Relaxed structures: R-3m Cs2O(0001) on Fm-3m Mg2Sn(111)

4 cells of Cs2O(0001) on 3 of Mg2Sn(111), with [11-20] along [1-21]; the film is strained by −0.7% and −0.7% in the plane and +1.1% along its normal. The learned potential PET-MAD placed the film on the substrate, for up to three pairs of terminations. DFT then relaxed up to 6 Å on each side of the interface, with the rest of the substrate held and the rest of the film rigid, and the same atoms of each slab alone.

The interface (24 Cs, 36 Mg, 12 O and 18 Sn atoms), relaxed in r2SCAN+rVV10:
90
Lattice="0 8.2516 0 -7.1461 -4.1258 0 0 0 53.76" pbc="T T F"
Mg -4.762 -0.001 6.755
Mg -7.144 4.125 6.755
Mg -2.38 4.125 6.755
Sn -2.382 1.374 7.405
Sn -4.764 5.499 7.405
Sn 0 5.499 7.405
Mg -7.143 -1.377 8.494
Mg -4.761 2.749 8.494
Mg -2.379 6.875 8.494
Mg -7.143 1.374 10.378
Mg -2.379 1.374 10.378
Mg -4.761 5.5 10.378
Sn -2.382 -1.375 11.383
Sn -4.764 2.75 11.383
Sn 0 2.751 11.383
Mg -4.764 0 12.356
Mg 0 0 12.356
Mg -2.382 4.126 12.356
Mg -2.382 -1.375 14.301
Mg -4.764 2.75 14.301
Mg 0 2.751 14.301
Sn -4.764 0 15.273
Sn 0 0 15.273
Sn -2.382 4.126 15.273
Mg -4.764 -2.751 16.246
Mg -2.382 1.375 16.246
Mg 0 5.501 16.246
Mg -4.764 0 18.191
Mg 0 0 18.191
Mg -2.382 4.126 18.191
Sn -4.764 -2.751 19.163
Sn -2.382 1.375 19.163
Sn 0 5.501 19.163
Mg -2.382 -1.375 20.136
Mg -4.764 2.75 20.136
Mg 0 2.751 20.136
Mg -4.764 -2.751 22.081
Mg -2.382 1.375 22.081
Mg 0 5.501 22.081
Sn -2.382 -1.375 23.053
Sn -4.764 2.75 23.053
Sn 0 2.75 23.053
Mg -4.761 -0.002 24.066
Mg -7.143 4.124 24.064
Mg -2.38 4.124 24.051
Mg -7.144 -1.376 25.947
Mg -2.387 -1.368 25.948
Mg -4.777 2.746 25.947
Sn -2.383 4.124 27.029
Sn -4.765 -0.002 27.069
Sn -0.001 8.249 27.065
Mg -2.378 1.382 27.661
Mg -4.754 5.49 27.666
Mg -0.005 5.494 27.668
Cs -5.916 -1.895 31.233
Cs -2.328 0.074 31.248
Cs -5.837 2.207 31.228
Cs -2.32 4.253 31.257
O -7.082 -4.004 32.817
O -3.488 -1.9 32.822
O -7.055 0.094 32.785
O -3.532 2.198 32.803
Cs -4.697 0.14 34.309
Cs -1.139 2.175 34.288
Cs -4.703 4.286 34.295
Cs -1.086 6.298 34.293
Cs -7.078 -3.991 37.736
Cs -3.505 -1.928 37.736
Cs -7.078 0.135 37.736
Cs -3.505 2.197 37.736
O -4.69 0.14 39.264
O -1.117 2.203 39.264
O -4.69 4.266 39.264
O -1.117 6.329 39.264
Cs -5.886 -1.925 40.795
Cs -2.313 0.138 40.795
Cs -5.886 2.201 40.795
Cs -2.313 4.263 40.795
Cs -4.691 0.135 44.156
Cs -1.118 2.198 44.156
Cs -4.691 4.261 44.156
Cs -1.118 6.324 44.156
O -5.884 -1.907 45.636
O -2.311 0.156 45.636
O -5.884 2.219 45.636
O -2.311 4.282 45.636
Cs -7.073 -3.985 47.194
Cs -3.5 -1.923 47.194
Cs -7.073 0.14 47.194
Cs -3.5 2.203 47.194

The strained slab of R-3m Cs2O(0001) alone (24 Cs and 12 O atoms), relaxed in r2SCAN+rVV10:
36
Lattice="0 8.2516 0 -7.1461 -4.1258 0 0 0 30.24" pbc="T T F"
Cs -5.884 -1.937 7.177
Cs -2.316 0.128 7.177
Cs -5.888 2.19 7.174
Cs -2.316 4.256 7.177
O -7.078 -3.995 8.697
O -3.505 -1.931 8.706
O -7.079 0.132 8.696
O -3.505 2.195 8.699
Cs -4.698 0.136 10.218
Cs -1.122 2.198 10.215
Cs -4.697 4.257 10.219
Cs -1.121 6.323 10.217
Cs -7.089 -3.993 13.58
Cs -3.516 -1.93 13.58
Cs -7.089 0.132 13.58
Cs -3.516 2.195 13.58
O -4.701 0.138 15.108
O -1.129 2.201 15.108
O -4.701 4.264 15.108
O -1.129 6.327 15.108
Cs -5.897 -1.927 16.639
Cs -2.325 0.136 16.639
Cs -5.897 2.199 16.639
Cs -2.325 4.261 16.639
Cs -4.702 0.133 20
Cs -1.129 2.196 20
Cs -4.702 4.259 20
Cs -1.129 6.322 20
O -5.895 -1.909 21.48
O -2.321 0.154 21.48
O -5.895 2.217 21.48
O -2.321 4.279 21.48
Cs -7.084 -3.988 23.038
Cs -3.511 -1.925 23.038
Cs -7.084 0.138 23.038
Cs -3.511 2.201 23.038
